Relaxed structures: Au3In2 with Zn on 1 of 12 Au sites

The cell and atoms relaxed within their starting symmetry. The learned potential PET-MAD chose the sites of any additives.

The crystal (Au11In8Zn), relaxed in r2SCAN:
{"group": "C2/m", "cell": {"a": 11.41, "b": 8.714, "c": 9.884, "beta": 121.32}, "sites": [["Au", "2b", 0, 0.5, 0], ["Au", "4f", 0.25, 0.25, 0.5], ["Au", "4i", 0.0553, 0, 0.3043], ["Au", "4i", 0.0655, 0.5, 0.3214], ["Au", "8j", 0.1766, 0.2425, 0.1751], ["In", "4i", 0.1602, 0.5, 0.6416], ["In", "4i", 0.1611, 0, 0.6397], ["In", "8j", 0.0961, 0.2564, 0.8563], ["Zn", "2a", 0, 0, 0]]}
